Relaxed structures from a DFT study of these cases:
- MoF6 adsorbed on amorphous WO3 with 4.1 OH per nm² (a model of tungsten's native oxide)
- the reaction MoF6 → MoF5* + F* on amorphous WO3 with 4.1 OH per nm² (a model of tungsten's native oxide)
- the reaction O-H* + MoF6 → O-MoF5* + HF on amorphous WO3 with 4.1 OH per nm² (a model of tungsten's native oxide)

They can include metastable forms and reference structures, such as a clean host or a free molecule. Learned potentials proposed many of the starting structures, and made any amorphous part.

A slab (F6H6MoO75W24), relaxed in r2SCAN+rVV10 with the first 41 atoms held:
112
Lattice="13 0 0 -6.5 11.2583 0 0 0 30" pbc="T T F"
O 9.265 6.312 6
O 4.03 7.802 6.834
O 5.082 1.396 6.901
O 6.802 7.093 6.996
W 8.525 6.497 7.505
O 9.619 2.319 7.848
W 5.19 7.299 7.954
O -4.59 11.031 8.09
O 8.461 4.839 8.161
O -3.351 7.589 8.39
W 5.209 1.922 8.495
O -0.436 8.037 8.542
O 4.078 3.421 8.591
O 6.772 2.964 8.651
O 0 2.267 8.779
O 4.562 5.848 8.786
O 1.914 5.646 9.039
W 8.707 3.062 9.056
O 5.324 8.605 9.173
O 6.236 0.538 9.312
O -2.498 9.728 9.434
O 3.776 1.086 9.534
O 7.17 6.813 9.628
W -1.751 8.041 9.59
W 3.144 4.679 9.686
W -3.952 10.958 9.659
O -5.116 9.355 10.006
O -2.032 6.262 10.066
O 8.383 1.628 10.191
O 9.856 3.882 10.182
O 2.038 3.284 10.321
W 0.402 2.379 10.408
O 1.269 0.734 10.642
W 6.707 8.163 10.662
O -0.513 4.042 10.75
W 7.045 0.512 11.014
O 11.819 1.503 11.228
O 2.555 7.682 11.188
O 1.342 10.29 11.179
O 3.686 5.254 11.292
O -0.996 8.367 11.286
O 5.674 9.819 11.297
W -1.931 4.939 11.457
O 5.284 7.286 11.641
O 5.363 0.193 11.732
O -3.497 10.382 11.766
O 9.254 5.757 12.042
O 7.756 7.905 12.213
W 5.105 11.226 12.194
O -0.992 6.105 12.441
W 3.581 7.038 12.366
O 7.242 1.65 12.521
O 3.217 1.654 12.665
O 3.458 10.961 12.708
O 0.652 2.842 12.837
O 10.631 3.732 12.776
W 3.887 0.117 12.944
W -0.701 8.153 13.181
W 8.753 6.832 13.38
O -2.681 7.677 13.447
O 1.019 8.678 13.356
O 2.382 6 13.466
O 3.589 8.441 13.575
O -1.361 9.698 13.633
O 6.118 11.236 13.625
O 4.663 5.84 14.108
O 7.249 5.923 14.064
O 5.298 0.916 14.237
W 6.796 1.887 14.34
O 8.63 2.861 14.345
O 6.093 3.479 14.39
O 7.952 0.004 14.451
W 0.736 3.237 14.524
W 2.406 9.765 14.45
O -3.761 10.806 14.488
O 9.661 5.424 14.616
O 10.941 1.74 14.698
O 2.617 3.498 14.712
W 10.153 3.697 14.7
O -0.901 4.027 14.787
O -0.527 7.188 14.843
O -4.689 8.262 14.893
W 3.096 5.302 15.107
H -1.359 6.85 15.209
O 4.001 10.428 15.32
O 0.468 1.737 15.447
H 0.482 5.78 15.402
O 1.111 5.032 15.527
W 6.099 5.493 15.486
W 11.807 0.462 15.608
W -4.497 9.809 15.787
O 1.815 9.008 15.871
O 6.809 10.364 15.922
O 7.095 1.794 16.234
O 4.454 4.685 16.2
O 2.872 6.746 16.199
H 2.265 7.532 16.231
F -2.496 9.121 16.232
O 6.089 6.974 16.304
H 7.509 1.026 16.64
O 10.155 3.495 16.553
O 7.201 4.536 16.625
H 7.306 3.561 16.656
F -2.639 6.555 16.94
H 10.608 2.823 17.088
F -3.918 10.987 17.141
O 11.493 0.942 17.218
O -4.387 8.536 17.49
F -0.931 8.162 17.809
Mo -2.77 8.08 17.991
F -2.554 9.5 19.126
F -3.059 6.984 19.407

A slab (F6H6MoO75W24), relaxed in r2SCAN+rVV10 with the first 41 atoms held:
112
Lattice="13 0 0 -6.5 11.2583 0 0 0 30" pbc="T T F"
O 9.265 6.312 6
O 4.03 7.802 6.834
O 5.082 1.396 6.901
O 6.802 7.093 6.996
W 8.525 6.497 7.505
O 9.619 2.319 7.848
W 5.19 7.299 7.954
O -4.59 11.031 8.09
O 8.461 4.839 8.161
O -3.351 7.589 8.39
W 5.209 1.922 8.495
O -0.436 8.037 8.542
O 4.078 3.421 8.591
O 6.772 2.964 8.651
O 0 2.267 8.779
O 4.562 5.848 8.786
O 1.914 5.646 9.039
W 8.707 3.062 9.056
O 5.324 8.605 9.173
O 6.236 0.538 9.312
O -2.498 9.728 9.434
O 3.776 1.086 9.534
O 7.17 6.813 9.628
W -1.751 8.041 9.59
W 3.144 4.679 9.686
W -3.952 10.958 9.659
O -5.116 9.355 10.006
O -2.032 6.262 10.066
O 8.383 1.628 10.191
O 9.856 3.882 10.182
O 2.038 3.284 10.321
W 0.402 2.379 10.408
O 1.269 0.734 10.642
W 6.707 8.163 10.662
O -0.513 4.042 10.75
W 7.045 0.512 11.014
O 11.819 1.503 11.228
O 2.555 7.682 11.188
O 1.342 10.29 11.179
O 3.686 5.254 11.292
O -0.996 8.367 11.286
O 5.674 9.822 11.294
W -1.931 4.941 11.458
O 5.283 7.286 11.638
O 5.365 0.182 11.737
O -3.493 10.375 11.762
O 9.256 5.761 12.042
O 7.752 7.898 12.211
W 5.107 11.226 12.194
W 3.582 7.037 12.364
O 7.235 1.659 12.514
O -0.993 6.109 12.453
O 3.204 1.64 12.678
O 3.457 10.958 12.701
O 0.648 2.835 12.823
O 10.621 3.735 12.771
W 3.887 0.108 12.945
W -0.694 8.147 13.187
O 1.03 8.698 13.31
W 8.748 6.827 13.384
O 2.373 6.007 13.463
O -2.694 7.682 13.467
O 3.595 8.441 13.571
O 6.116 11.223 13.629
O -1.355 9.682 13.652
O 4.652 5.84 14.111
O 7.25 5.9 14.072
O 5.3 0.903 14.232
W 6.793 1.886 14.333
O 8.619 2.869 14.345
O 7.954 0.011 14.436
O 6.07 3.469 14.383
W 2.397 9.765 14.424
W 0.727 3.235 14.511
O -3.743 10.756 14.484
O 9.66 5.427 14.622
O 10.928 1.736 14.678
O 2.605 3.501 14.699
W 10.147 3.704 14.7
O -0.911 4.021 14.77
O -0.48 7.23 14.864
O 8.226 8.259 14.875
W 3.079 5.306 15.105
O 3.996 10.424 15.314
O 0.456 1.741 15.439
H 0.447 5.763 15.408
O 1.093 5.026 15.52
W 6.087 5.476 15.485
H -1.203 7.305 15.506
W 11.789 0.467 15.6
O 1.796 9.006 15.842
W -4.513 9.783 15.784
O 6.83 10.414 15.953
O 7.084 1.784 16.229
O 4.428 4.682 16.198
O 2.85 6.746 16.201
H 2.247 7.535 16.209
O 6.091 6.95 16.318
F -2.675 8.734 16.284
O 10.162 3.483 16.549
H 7.518 1.026 16.634
O 7.145 4.486 16.632
H 7.236 3.508 16.661
H 10.605 2.792 17.07
F 9.304 6.238 17.144
F -3.725 10.89 17.088
O 11.464 0.96 17.206
O -4.65 8.616 17.576
F -1.475 7.176 17.671
Mo -3.21 7.758 18.051
F -2.421 9.113 19
F -3.654 6.955 19.614
